Relaxed structures from a DFT study of the reaction CH3* → CH3(g) (desorption of a radical) at a surface N adatom on otherwise H-covered InN(0001)-2×2 with N adatoms

They can include metastable forms and reference structures, such as a clean host or a free molecule. Learned potentials proposed many of the starting structures, and made any amorphous part.

A slab (B3CF9H17In48N51), relaxed in r2SCAN+rVV10 with the first 45 atoms held:
129
Lattice="12.2549 0 0 -6.1275 10.6131 0 0 0 27.5" pbc="T T F"
F 3.507 1.156 6
F 9.5 2.459 6
F -0.753 3.46 6
F -2.62 4.693 6
F 3.373 5.997 6
F 5.375 6.998 6
F 3.507 8.231 6
F -2.754 9.535 6
F -0.753 10.536 6
B 4.085 0 6.457
B -2.042 3.538 6.457
B 4.085 7.075 6.457
H 10.213 0 6.987
H 1.021 1.769 6.987
H 7.149 1.769 6.987
H 4.085 3.538 6.987
H 1.021 5.307 6.987
H 7.149 5.307 6.987
H -2.043 7.075 6.987
H -5.106 8.844 6.987
H 1.021 8.844 6.987
N 4.085 0 7.997
N 10.213 0 7.997
N 1.021 1.769 7.997
N 7.149 1.769 7.997
N -2.042 3.538 7.997
N 4.085 3.538 7.997
N 1.021 5.307 7.997
N 7.149 5.307 7.997
N -2.043 7.075 7.997
N 4.085 7.075 7.997
N -5.106 8.844 7.997
N 1.021 8.844 7.997
In 2.042 0 8.685
In 8.17 0 8.685
In -1.021 1.769 8.685
In 5.106 1.769 8.685
In 2.042 3.538 8.685
In 8.17 3.538 8.685
In -1.021 5.307 8.685
In 5.106 5.307 8.685
In -4.085 7.075 8.685
In 2.042 7.075 8.685
In -1.021 8.844 8.685
In 5.106 8.844 8.685
N 8.178 0.013 10.836
N 5.111 1.776 10.834
N 11.222 1.76 10.847
N 8.168 3.523 10.847
N 2.05 3.55 10.836
N -1.018 5.314 10.834
N 5.095 5.298 10.846
N -4.078 7.088 10.836
N 2.041 7.061 10.846
N -1.033 8.835 10.847
N 5.111 8.853 10.834
N -4.087 10.598 10.847
In 4.093 0.013 11.548
In 1.021 1.767 11.506
In -2.035 3.551 11.548
In 7.149 5.305 11.506
In 4.093 7.089 11.546
In 1.021 8.843 11.506
In 7.131 1.769 11.574
In 4.094 3.522 11.572
In 1.003 5.306 11.572
In -2.034 7.06 11.574
In 7.131 8.844 11.574
In 4.094 10.598 11.574
N 1.023 1.772 13.63
N 7.15 5.309 13.63
N 1.023 8.847 13.631
N 4.105 0.035 13.719
N 7.112 1.768 13.737
N 4.103 3.505 13.733
N -2.022 3.573 13.719
N 0.984 5.306 13.733
N -2.025 7.044 13.736
N 4.106 7.111 13.716
N 7.112 8.844 13.736
N 4.103 10.582 13.736
In 2.035 0.02 14.355
In -1 1.773 14.355
In 2.032 3.52 14.361
In 8.163 3.558 14.355
In 5.126 5.311 14.351
In 2.036 7.094 14.351
In 8.159 7.057 14.365
In -1 8.848 14.355
In 2.032 10.594 14.365
In 5.105 1.768 14.569
In -1.022 5.305 14.569
In 5.105 8.843 14.569
N 2.017 0.051 16.472
N -0.964 1.772 16.472
N 2.017 3.493 16.475
N 8.144 3.589 16.472
N 5.159 5.31 16.467
N 8.141 7.027 16.481
N 2.019 7.122 16.467
N -0.964 8.847 16.472
N 2.015 10.564 16.481
N 5.108 1.771 16.899
N -1.02 5.309 16.9
N 5.108 8.847 16.899
In 10.133 0.146 17.3
In 1.023 1.772 17.3
In 7.316 1.772 17.3
In 10.132 3.399 17.3
In 4.003 3.687 17.301
In 1.192 5.31 17.301
In 7.144 5.306 17.3
In 4.003 6.933 17.302
In -2.123 7.221 17.3
In -4.94 8.848 17.3
In 1.023 8.839 17.3
In -2.123 10.473 17.3
N 9.194 1.773 18.55
N -3.061 8.848 18.55
N 3.067 5.311 18.597
H 1.03 1.784 19.06
H 7.116 5.298 19.06
H 1.031 8.812 19.06
H 9.194 1.774 19.569
H -3.061 8.849 19.569
C 3.067 5.311 20.064
H 2.559 4.428 20.471
H 4.086 5.312 20.47
H 2.557 6.192 20.471

A slab (B3F9H14In48N51, net moment 1 μB), relaxed in r2SCAN+rVV10 with the first 45 atoms held:
125
Lattice="12.2549 0 0 -6.1275 10.6131 0 0 0 27.5" pbc="T T F"
F 3.507 1.156 6
F 9.5 2.459 6
F -0.753 3.46 6
F -2.62 4.693 6
F 3.373 5.997 6
F 5.375 6.998 6
F 3.507 8.231 6
F -2.754 9.535 6
F -0.753 10.536 6
B 4.085 0 6.457
B -2.042 3.538 6.457
B 4.085 7.075 6.457
H 10.213 0 6.987
H 1.021 1.769 6.987
H 7.149 1.769 6.987
H 4.085 3.538 6.987
H 1.021 5.307 6.987
H 7.149 5.307 6.987
H -2.043 7.075 6.987
H -5.106 8.844 6.987
H 1.021 8.844 6.987
N 4.085 0 7.997
N 10.213 0 7.997
N 1.021 1.769 7.997
N 7.149 1.769 7.997
N -2.042 3.538 7.997
N 4.085 3.538 7.997
N 1.021 5.307 7.997
N 7.149 5.307 7.997
N -2.043 7.075 7.997
N 4.085 7.075 7.997
N -5.106 8.844 7.997
N 1.021 8.844 7.997
In 2.042 0 8.685
In 8.17 0 8.685
In -1.021 1.769 8.685
In 5.106 1.769 8.685
In 2.042 3.538 8.685
In 8.17 3.538 8.685
In -1.021 5.307 8.685
In 5.106 5.307 8.685
In -4.085 7.075 8.685
In 2.042 7.075 8.685
In -1.021 8.844 8.685
In 5.106 8.844 8.685
N 8.177 0.012 10.836
N 5.11 1.777 10.834
N 11.223 1.76 10.847
N 8.168 3.523 10.847
N 2.05 3.551 10.836
N -1.017 5.314 10.834
N 5.094 5.298 10.847
N -4.078 7.088 10.836
N 2.041 7.06 10.847
N -1.032 8.835 10.847
N 5.11 8.851 10.834
N -4.087 10.599 10.847
In 4.093 0.013 11.547
In 1.021 1.769 11.507
In -2.035 3.551 11.547
In 7.147 5.305 11.507
In 4.093 7.089 11.548
In 1.021 8.842 11.507
In 7.131 1.768 11.573
In 4.094 3.523 11.574
In 1.004 5.306 11.574
In -2.034 7.06 11.573
In 7.131 8.844 11.573
In 4.094 10.598 11.573
N 1.024 1.774 13.632
N 7.147 5.309 13.632
N 1.024 8.845 13.632
N 4.106 0.034 13.717
N 7.113 1.767 13.734
N 4.103 3.506 13.736
N -2.024 3.573 13.717
N 0.985 5.306 13.736
N -2.026 7.044 13.734
N 4.105 7.11 13.719
N 7.113 8.845 13.734
N 4.103 10.582 13.734
In 2.036 0.021 14.355
In -1 1.774 14.354
In 2.033 3.521 14.367
In 8.162 3.557 14.355
In 5.125 5.311 14.358
In 2.037 7.093 14.357
In 8.158 7.057 14.364
In -1 8.847 14.355
In 2.033 10.594 14.364
In 5.106 1.766 14.566
In -1.024 5.305 14.566
In 5.106 8.845 14.566
N 2.019 0.052 16.47
N -0.965 1.774 16.47
N 2.014 3.488 16.484
N 8.142 3.587 16.47
N 5.165 5.309 16.476
N 8.14 7.028 16.478
N 2.016 7.127 16.476
N -0.965 8.845 16.47
N 2.016 10.564 16.478
N 5.111 1.765 16.895
N -1.027 5.309 16.895
N 5.111 8.852 16.895
In 10.132 0.148 17.3
In 1.019 1.765 17.309
In 7.317 1.77 17.3
In 10.129 3.397 17.301
In 4.015 3.666 17.306
In 1.168 5.31 17.306
In 7.152 5.306 17.309
In 4.014 6.953 17.307
In -2.126 7.222 17.3
In -4.938 8.849 17.3
In 1.019 8.846 17.309
In -2.123 10.471 17.301
N 9.194 1.773 18.549
N 3.066 5.311 18.502
N -3.061 8.849 18.549
H 1.003 1.737 19.064
H 7.171 5.298 19.064
H 1.003 8.86 19.064
H 9.194 1.774 19.568
H -3.061 8.849 19.568
